Relaxed structures from a DFT study of AlEt3 adsorbed on Ge(100)-(2×1), with one H on each dimer atom

They can include metastable forms and reference structures, such as a clean host or a free molecule. Learned potentials proposed many of the starting structures, and made any amorphous part.

A slab (AlC6Ge56H39), relaxed in r2SCAN+rVV10 with the first 32 atoms held:
102
Lattice="11.3135 0 0 0 11.3135 0 0 0 32" pbc="T T F"
H 3.677 0.849 5.007
H 9.331 0.846 5
H 4.808 1.98 5.007
H 10.467 1.982 5
H 0.846 3.674 5
H 6.505 3.677 5.007
H 1.982 4.811 5
H 7.637 4.808 5.007
H 3.674 6.503 5
H 9.334 6.505 5.007
H 4.811 7.639 5
H 10.465 7.637 5.007
H 0.849 9.334 5.007
H 6.503 9.331 5
H 1.98 10.465 5.007
H 7.639 10.467 5
Ge 2.828 0 5.937
Ge 8.485 0 5.937
Ge 0 2.828 5.937
Ge 5.657 2.828 5.937
Ge 2.828 5.657 5.937
Ge 8.485 5.657 5.937
Ge 0 8.485 5.937
Ge 5.657 8.485 5.937
Ge 1.414 1.414 7.352
Ge 7.071 1.414 7.352
Ge 4.243 4.243 7.352
Ge 9.899 4.243 7.352
Ge 1.414 7.071 7.352
Ge 7.071 7.071 7.352
Ge 4.243 9.899 7.352
Ge 9.899 9.899 7.352
Ge 11.292 0.02 8.757
Ge 8.508 2.806 8.757
Ge 2.806 2.852 8.758
Ge 0.022 5.635 8.76
Ge 5.633 5.679 8.755
Ge 2.849 8.462 8.758
Ge 8.466 8.507 8.759
Ge 5.679 11.293 8.759
Ge 4.243 1.418 10.083
Ge 7.065 4.24 10.078
Ge 9.902 7.071 10.088
Ge 1.414 9.899 10.085
Ge 9.903 1.414 10.252
Ge 1.413 4.242 10.257
Ge 4.238 7.066 10.251
Ge 7.075 9.901 10.253
Ge 2.825 0.006 11.44
Ge 5.655 2.831 11.448
Ge 8.476 5.655 11.437
Ge 0.004 8.484 11.455
Ge 8.491 0.005 11.713
Ge 0.006 2.821 11.717
Ge 2.833 5.647 11.72
Ge 5.653 8.484 11.699
Ge 1.502 1.329 13.014
Ge 6.993 1.5 13
Ge 4.324 4.154 13.018
Ge 9.796 4.305 12.991
Ge 7.138 6.986 12.99
Ge 1.358 7.162 13.015
Ge 9.99 9.829 13.008
Ge 4.164 9.982 12.98
Ge 5.138 0.516 14.248
Ge 10.742 6.215 14.184
Ge 8.983 7.978 14.248
Ge 3.376 2.277 14.267
Ge 7.94 3.363 14.275
Ge 6.181 5.133 14.27
Ge 2.318 9.03 14.265
Ge 0.543 10.781 14.277
H 11.145 3.003 15.639
H 5.514 0.129 15.688
H 3.027 2.621 15.718
H 8.322 2.985 15.714
H 5.813 5.53 15.708
H 11.023 5.817 15.67
H 8.632 8.308 15.707
H 2.738 8.663 15.694
H 0.173 11.146 15.719
H 2.413 4.95 15.797
H 11.283 8.504 16.506
H 2.822 6.436 16.619
C 11.231 2.695 16.689
H 10.598 1.809 16.81
H 0.952 2.37 16.831
C 2.4 5.437 16.784
H 4.312 4.503 17.368
Al 0.524 5.526 17.408
C 10.858 3.827 17.65
H 9.786 4.048 17.568
C 0.196 8.482 17.579
H 1.273 8.639 17.67
C 3.296 4.647 17.751
H 2.892 3.652 17.958
H 11.015 9.354 18.02
H 9.981 7.072 18.185
C 11.075 7.159 18.215
H 10.99 3.483 18.685
H 3.39 5.156 18.714
H 0.009 7.172 19.286

A slab (AlC6Ge56H39), relaxed in r2SCAN+rVV10 with the first 32 atoms held:
102
Lattice="11.3135 0 0 0 11.3135 0 0 0 32" pbc="T T F"
H 3.677 0.849 5.007
H 9.331 0.846 5
H 4.808 1.98 5.007
H 10.467 1.982 5
H 0.846 3.674 5
H 6.505 3.677 5.007
H 1.982 4.811 5
H 7.637 4.808 5.007
H 3.674 6.503 5
H 9.334 6.505 5.007
H 4.811 7.639 5
H 10.465 7.637 5.007
H 0.849 9.334 5.007
H 6.503 9.331 5
H 1.98 10.465 5.007
H 7.639 10.467 5
Ge 2.828 0 5.937
Ge 8.485 0 5.937
Ge 0 2.828 5.937
Ge 5.657 2.828 5.937
Ge 2.828 5.657 5.937
Ge 8.485 5.657 5.937
Ge 0 8.485 5.937
Ge 5.657 8.485 5.937
Ge 1.414 1.414 7.352
Ge 7.071 1.414 7.352
Ge 4.243 4.243 7.352
Ge 9.899 4.243 7.352
Ge 1.414 7.071 7.352
Ge 7.071 7.071 7.352
Ge 4.243 9.899 7.352
Ge 9.899 9.899 7.352
Ge 11.293 0.023 8.759
Ge 2.807 2.848 8.756
Ge 8.506 2.809 8.759
Ge 0.022 5.634 8.757
Ge 5.636 5.681 8.759
Ge 2.853 8.464 8.759
Ge 8.459 8.507 8.755
Ge 5.678 11.289 8.758
Ge 4.243 1.413 10.083
Ge 7.072 4.247 10.086
Ge 9.891 7.067 10.077
Ge 1.421 9.902 10.086
Ge 1.417 4.242 10.249
Ge 9.9 1.417 10.252
Ge 4.246 7.075 10.258
Ge 7.066 9.893 10.254
Ge 5.654 2.83 11.44
Ge 11.306 8.485 11.427
Ge 2.837 0 11.456
Ge 8.481 5.662 11.454
Ge 0.003 2.834 11.71
Ge 2.837 5.651 11.707
Ge 5.663 8.478 11.732
Ge 8.479 11.312 11.701
Ge 1.502 1.345 13.002
Ge 6.987 1.493 12.988
Ge 4.33 4.159 13.005
Ge 9.822 4.327 13
Ge 7.154 6.982 13.034
Ge 1.313 7.133 12.975
Ge 9.972 9.814 12.983
Ge 4.186 9.996 13.026
Ge 7.969 3.34 14.249
Ge 2.255 9.037 14.18
Ge 0.502 10.806 14.243
Ge 5.133 0.56 14.281
Ge 3.356 2.312 14.275
Ge 6.203 5.094 14.269
Ge 10.777 6.191 14.268
Ge 9.022 7.965 14.268
H 5.31 7.697 15.548
H 5.534 0.216 15.721
H 2.976 2.695 15.713
H 8.344 2.955 15.69
H 5.833 5.407 15.722
H 11.17 5.82 15.707
H 8.684 8.379 15.706
H 2.506 8.58 15.656
H 0.147 11.147 15.698
H 6.015 9.219 16.041
H 2.531 6.117 16.052
C 5.467 8.348 16.42
H 3.083 11.229 16.676
H 3.871 5.632 17.074
C 2.834 5.978 17.097
H 7.253 7.211 17.051
Al 3.696 8.808 17.171
H 2.23 5.154 17.493
C 6.319 7.609 17.464
C 3.172 10.661 17.614
H 5.783 6.762 17.902
C 2.686 7.27 17.909
H 1.035 10.293 17.893
H 1.626 7.538 17.998
H 3.989 11.162 18.151
H 6.597 8.27 18.29
C 1.867 10.781 18.41
H 1.572 0.506 18.586
H 3.017 7.091 18.942
H 1.95 10.298 19.387

The free adsorbate (AlC6H15), relaxed in r2SCAN+rVV10:
22
AlC6H15
Al -0.464 0.101 -0.074
C -0.352 3.034 0.438
C -1.207 1.776 0.633
H -0.812 3.925 0.875
H 0.635 2.925 0.894
H -0.185 3.245 -0.621
H -2.203 1.928 0.195
H -1.412 1.626 1.702
C -0.893 -2.796 -0.587
C -1.453 -1.579 0.159
H 0.143 -2.998 -0.307
H -1.464 -3.708 -0.391
H -0.898 -2.641 -1.669
H -2.504 -1.418 -0.116
H -1.494 -1.791 1.236
C 2.36 -0.419 0.169
C 1.328 0.044 -0.879
H 2.417 0.27 1.017
H 2.115 -1.404 0.575
H 3.369 -0.491 -0.246
H 1.348 -0.648 -1.728
H 1.627 1.02 -1.275
